Relaxed structures: Pm-3m ZrIr3(100) on Fm-3m MgSe(100)

5 cells of ZrIr3(100) on 5 of MgSe(100), with [01-2] along [01-3]; the film is strained by −2.2% and −2.2% in the plane and +1.9% along its normal. The learned potential PET-MAD placed the film on the substrate, for up to three pairs of terminations. DFT then relaxed up to 6 Å on each side of the interface, with the rest of the substrate held and the rest of the film rigid, and the same atoms of each slab alone.

The interface (45 Ir, 35 Mg, 35 Se and 15 Zr atoms), relaxed in r2SCAN+rVV10:
130
Lattice="3.8544 7.7089 0 -7.7089 3.8544 0 0 0 43.2" pbc="T T F"
Se -1.921 1.92 7.171
Se -5.775 5.774 7.171
Se -1.921 5.774 7.171
Se 1.933 5.774 7.171
Se -1.921 9.629 7.171
Mg -3.849 3.851 7.384
Mg 0.005 3.851 7.384
Mg -3.849 7.705 7.384
Mg 0.005 7.705 7.384
Mg -3.849 11.56 7.384
Mg -1.926 1.928 9.908
Mg -5.781 5.783 9.908
Mg -1.926 5.783 9.908
Mg 1.928 5.783 9.908
Mg -1.926 9.637 9.908
Se -3.856 3.852 10.014
Se -0.002 3.852 10.014
Se -3.856 7.706 10.014
Se -0.002 7.706 10.014
Se 3.853 7.706 10.014
Mg 0 0 12.702
Se -1.927 1.927 12.702
Mg -3.854 3.854 12.702
Mg 0 3.854 12.702
Se -5.782 5.782 12.702
Se -1.927 5.782 12.702
Se 1.927 5.782 12.702
Mg -3.854 7.709 12.702
Mg 0 7.709 12.702
Se -1.927 9.636 12.702
Se 0 0 15.428
Mg -1.927 1.927 15.428
Se -3.854 3.854 15.428
Se 0 3.854 15.428
Mg -5.782 5.782 15.428
Mg -1.927 5.782 15.428
Mg 1.927 5.782 15.428
Se -3.854 7.709 15.428
Se 0 7.709 15.428
Mg -1.927 9.636 15.428
Mg 0 0 18.153
Se -1.927 1.927 18.153
Mg -3.854 3.854 18.153
Mg 0 3.854 18.153
Se -5.782 5.782 18.153
Se -1.927 5.782 18.153
Se 1.927 5.782 18.153
Mg -3.854 7.709 18.153
Mg 0 7.709 18.153
Se -1.927 9.636 18.153
Mg -1.929 1.927 20.771
Se -3.857 7.708 20.839
Se -0.003 0.06 20.93
Se -3.856 3.794 20.93
Se -0.062 3.854 20.93
Mg -5.762 5.825 20.851
Mg -1.973 5.804 20.852
Mg 1.969 5.76 20.851
Se 0.058 7.71 20.93
Mg -1.952 9.592 20.852
Se -1.991 5.713 23.541
Se -5.855 5.842 23.539
Se 1.985 5.852 23.538
Se -1.862 9.576 23.539
Mg -4.039 3.985 23.691
Mg 0.128 4.036 23.693
Mg -0.133 7.528 23.691
Mg -3.677 11.433 23.693
Mg -3.86 7.71 24.087
Se -1.934 1.928 24.495
Ir 2.651 5.489 26.033
Ir -2.669 6.074 26.033
Ir -5.497 6.515 26.032
Ir -2.228 8.903 26.033
Ir -0.376 3.1 26.14
Ir -3.109 3.486 26.14
Ir -5.79 3.855 26.148
Ir -0.009 5.781 26.148
Ir 3.092 8.077 26.14
Ir 0.36 8.463 26.14
Ir 1.183 4.217 28.044
Ir -4.225 5.046 28.045
Ir -1.2 7.347 28.045
Zr -3.863 7.709 27.96
Ir -3.501 10.372 28.044
Ir -1.935 1.927 28.1
Zr -4.643 2.344 28.099
Zr -1.519 4.634 28.099
Zr -6.937 5.365 28.099
Zr 1.502 6.929 28.099
Ir -0.383 3.08 30.092
Ir -3.089 3.479 30.092
Ir -5.79 3.854 30.098
Ir -0.008 5.782 30.098
Ir -2.712 6.182 30.088
Ir -5.39 6.558 30.088
Ir 3.072 8.084 30.092
Ir 0.366 8.483 30.092
Ir -2.336 8.86 30.088
Ir -5.014 9.236 30.088
Zr 0.762 1.543 32.078
Ir -1.935 1.927 32.116
Ir 1.148 4.239 32.116
Zr -1.551 4.626 32.078
Ir -4.248 5.01 32.116
Zr 1.532 6.939 32.078
Ir -1.165 7.323 32.116
Zr -3.864 7.71 32.078
Zr -0.78 10.023 32.078
Ir -3.477 10.407 32.116
Ir -0.39 3.082 34.113
Ir -3.09 3.467 34.113
Ir -5.786 3.853 34.113
Ir 2.694 5.395 34.113
Ir -0.006 5.78 34.113
Ir -2.703 6.166 34.113
Ir -5.402 6.551 34.113
Ir 3.078 8.092 34.113
Ir 0.381 8.479 34.113
Ir -2.319 8.863 34.113
Zr 0.766 1.542 36.125
Ir -1.932 1.926 36.052
Ir 1.152 4.238 36.052
Zr -1.547 4.625 36.125
Ir -4.245 5.009 36.052
Zr 1.537 6.938 36.125
Ir -1.161 7.322 36.052
Zr -3.86 7.709 36.125
Zr -0.776 10.022 36.125
Ir -3.474 10.405 36.052

The strained slab of Pm-3m ZrIr3(100) alone (45 Ir and 15 Zr atoms), relaxed in r2SCAN+rVV10:
60
Lattice="3.8544 7.7089 0 -7.7089 3.8544 0 0 0 23.04" pbc="T T F"
Ir -0.403 3.086 6.504
Ir -3.101 3.471 6.504
Ir -5.799 3.857 6.504
Ir 2.681 5.399 6.504
Ir -0.017 5.784 6.504
Ir -2.716 6.17 6.504
Ir -5.413 6.555 6.504
Ir 3.067 8.097 6.504
Ir 0.368 8.482 6.504
Ir -2.33 8.868 6.504
Zr 0.754 1.544 8.433
Ir -1.944 1.93 8.448
Ir 1.139 4.242 8.448
Zr -1.559 4.628 8.432
Ir -4.257 5.013 8.448
Zr 1.525 6.941 8.432
Ir -1.174 7.326 8.448
Zr -3.872 7.711 8.433
Zr -0.788 10.024 8.433
Ir -3.486 10.409 8.448
Ir -0.403 3.086 10.463
Ir -3.101 3.471 10.463
Ir -5.799 3.857 10.463
Ir 2.681 5.399 10.463
Ir -0.017 5.784 10.463
Ir -2.715 6.17 10.463
Ir -5.413 6.555 10.463
Ir 3.066 8.097 10.463
Ir 0.368 8.482 10.463
Ir -2.33 8.868 10.463
Zr 0.753 1.545 12.45
Ir -1.944 1.929 12.488
Ir 1.139 4.242 12.488
Zr -1.56 4.629 12.45
Ir -4.257 5.013 12.488
Zr 1.524 6.941 12.45
Ir -1.174 7.325 12.488
Zr -3.873 7.712 12.45
Zr -0.789 10.025 12.45
Ir -3.486 10.409 12.488
Ir -0.399 3.085 14.485
Ir -3.098 3.469 14.484
Ir -5.795 3.856 14.485
Ir 2.685 5.397 14.485
Ir -0.015 5.782 14.484
Ir -2.712 6.168 14.485
Ir -5.411 6.553 14.484
Ir 3.069 8.095 14.484
Ir 0.372 8.481 14.485
Ir -2.328 8.866 14.484
Ir -1.941 1.928 16.424
Ir 1.143 4.241 16.424
Ir -4.254 5.011 16.424
Ir -1.17 7.324 16.424
Ir -3.483 10.408 16.424
Zr 0.757 1.544 16.496
Zr -1.556 4.628 16.496
Zr 1.528 6.94 16.496
Zr -3.869 7.711 16.496
Zr -0.785 10.024 16.496

The interface (45 Ir, 35 Mg, 35 Se and 15 Zr atoms), relaxed in r2SCAN+rVV10:
130
Lattice="3.8544 7.7089 0 -7.7089 3.8544 0 0 0 43.2" pbc="T T F"
Se -1.921 1.92 7.124
Se -5.775 5.774 7.124
Se -1.921 5.774 7.124
Se 1.933 5.774 7.124
Se -1.921 9.629 7.124
Mg -3.849 3.851 7.337
Mg 0.005 3.851 7.337
Mg -3.849 7.705 7.337
Mg 0.005 7.705 7.337
Mg -3.849 11.56 7.337
Mg -1.926 1.928 9.861
Mg -5.781 5.783 9.861
Mg -1.926 5.783 9.861
Mg 1.928 5.783 9.861
Mg -1.926 9.637 9.861
Se -3.856 3.852 9.967
Se -0.002 3.852 9.967
Se -3.856 7.706 9.967
Se -0.002 7.706 9.967
Se 3.853 7.706 9.967
Mg 0 0 12.655
Se -1.927 1.927 12.655
Mg -3.854 3.854 12.655
Mg 0 3.854 12.655
Se -5.782 5.782 12.655
Se -1.927 5.782 12.655
Se 1.927 5.782 12.655
Mg -3.854 7.709 12.655
Mg 0 7.709 12.655
Se -1.927 9.636 12.655
Se 0 0 15.381
Mg -1.927 1.927 15.381
Se -3.854 3.854 15.381
Se 0 3.854 15.381
Mg -5.782 5.782 15.381
Mg -1.927 5.782 15.381
Mg 1.927 5.782 15.381
Se -3.854 7.709 15.381
Se 0 7.709 15.381
Mg -1.927 9.636 15.381
Mg 0 0 18.106
Se -1.927 1.927 18.106
Mg -3.854 3.854 18.106
Mg 0 3.854 18.106
Se -5.782 5.782 18.106
Se -1.927 5.782 18.106
Se 1.927 5.782 18.106
Mg -3.854 7.709 18.106
Mg 0 7.709 18.106
Se -1.927 9.636 18.106
Mg -1.927 9.636 20.657
Se -0.018 0.047 20.84
Se -3.807 3.874 20.84
Se -3.901 7.69 20.839
Se 0.02 7.662 20.839
Mg -1.932 1.926 20.866
Mg -5.78 5.777 20.866
Mg -1.928 5.788 20.866
Mg 1.934 5.783 20.866
Se 0 3.855 20.969
Se -1.927 9.633 23.16
Mg -4.039 3.78 23.578
Mg -3.671 7.778 23.578
Mg -0.071 7.891 23.577
Mg -3.782 11.377 23.578
Se -1.884 1.859 23.759
Mg 0 3.852 23.793
Se -1.993 5.736 23.76
Se -5.715 5.822 23.758
Se 1.884 5.845 23.758
Zr -1.929 9.634 25.995
Ir -5.381 4.58 26.051
Ir -2.333 6.979 26.052
Ir 0.726 9.231 26.051
Ir -4.584 10.036 26.051
Zr -0.414 1.234 26.175
Zr -2.621 4.264 26.174
Zr 0.409 6.471 26.174
Zr -5.093 7.295 26.174
Ir -0.002 3.852 26.388
Ir -4.251 3.075 28.072
Ir -3.857 5.779 28.075
Ir 1.925 7.707 28.075
Ir -0.78 8.101 28.072
Ir -3.462 8.484 28.072
Ir -3.079 11.166 28.072
Ir -1.581 2.689 28.163
Ir 1.577 5.016 28.163
Ir -1.166 5.431 28.163
Ir -6.548 6.128 28.163
Ir -5.402 4.613 30.137
Ir -2.312 6.946 30.138
Ir 0.758 9.252 30.138
Zr -1.93 9.634 30.134
Ir -4.617 10.016 30.137
Zr -0.395 1.136 30.151
Ir -0.002 3.852 30.165
Zr -2.719 4.245 30.151
Zr 0.39 6.569 30.151
Zr -4.995 7.315 30.151
Ir 1.154 2.311 32.146
Ir -1.544 2.696 32.146
Ir -4.242 3.081 32.146
Ir 1.539 5.009 32.146
Ir -1.159 5.394 32.146
Ir -3.857 5.78 32.146
Ir 1.925 7.707 32.146
Ir -0.773 8.093 32.146
Ir -3.472 8.478 32.146
Ir -3.086 11.176 32.146
Zr -0.387 1.155 34.133
Zr -2.7 4.239 34.133
Zr 0.384 6.551 34.133
Zr -5.013 7.322 34.133
Zr -1.929 9.635 34.133
Ir -0.003 3.853 34.169
Ir -5.399 4.623 34.169
Ir 3.081 6.165 34.169
Ir -2.315 6.936 34.169
Ir 0.768 9.249 34.169
Ir 1.155 2.309 36.072
Ir -1.541 2.693 36.073
Ir -4.241 3.08 36.072
Ir 1.542 5.006 36.073
Ir -1.158 5.392 36.072
Ir -3.854 5.777 36.073
Ir 1.926 7.705 36.072
Ir -0.77 8.089 36.073
Ir -3.47 8.476 36.072
Ir -3.083 11.173 36.073

The strained slab of Pm-3m ZrIr3(100) alone (45 Ir and 15 Zr atoms), relaxed in r2SCAN+rVV10:
60
Lattice="3.8544 7.7089 0 -7.7089 3.8544 0 0 0 23.04" pbc="T T F"
Zr -0.391 1.159 6.513
Zr -2.704 4.243 6.513
Zr 0.38 6.555 6.513
Zr -5.016 7.326 6.513
Zr -1.933 9.639 6.513
Ir -3.089 1.544 6.617
Ir -0.005 3.857 6.617
Ir -5.402 4.628 6.617
Ir 3.078 6.17 6.617
Ir -2.318 6.941 6.617
Ir 1.151 2.315 8.546
Ir -1.547 2.701 8.546
Ir -4.245 3.086 8.546
Ir -6.943 3.472 8.546
Ir 1.536 5.014 8.546
Ir -1.162 5.399 8.546
Ir -3.86 5.785 8.546
Ir 1.922 7.712 8.546
Ir -0.776 8.097 8.546
Ir -3.474 8.482 8.546
Zr -0.391 1.159 10.561
Ir -3.089 1.545 10.565
Ir -0.005 3.857 10.565
Zr -2.704 4.243 10.561
Ir -5.402 4.628 10.565
Ir 3.078 6.17 10.565
Zr 0.38 6.555 10.561
Ir -2.318 6.941 10.565
Zr -5.016 7.326 10.561
Zr -1.933 9.639 10.561
Ir 1.151 2.315 12.569
Ir -1.547 2.701 12.569
Ir -4.246 3.086 12.569
Ir -6.944 3.472 12.569
Ir 1.536 5.014 12.569
Ir -1.162 5.399 12.569
Ir -3.86 5.785 12.569
Ir 1.922 7.712 12.569
Ir -0.776 8.097 12.569
Ir -3.475 8.482 12.569
Zr -0.39 1.16 14.556
Ir -3.089 1.545 14.592
Ir -0.006 3.857 14.592
Zr -2.703 4.244 14.556
Ir -5.402 4.628 14.592
Ir 3.078 6.17 14.592
Zr 0.381 6.556 14.556
Ir -2.318 6.941 14.592
Zr -5.016 7.327 14.556
Zr -1.932 9.64 14.556
Ir 1.152 2.314 16.495
Ir -1.544 2.698 16.496
Ir -4.244 3.084 16.495
Ir 1.539 5.011 16.496
Ir -1.161 5.397 16.495
Ir -3.857 5.782 16.496
Ir 1.923 7.71 16.495
Ir -0.773 8.094 16.496
Ir -3.473 8.481 16.495
Ir -3.086 11.178 16.496
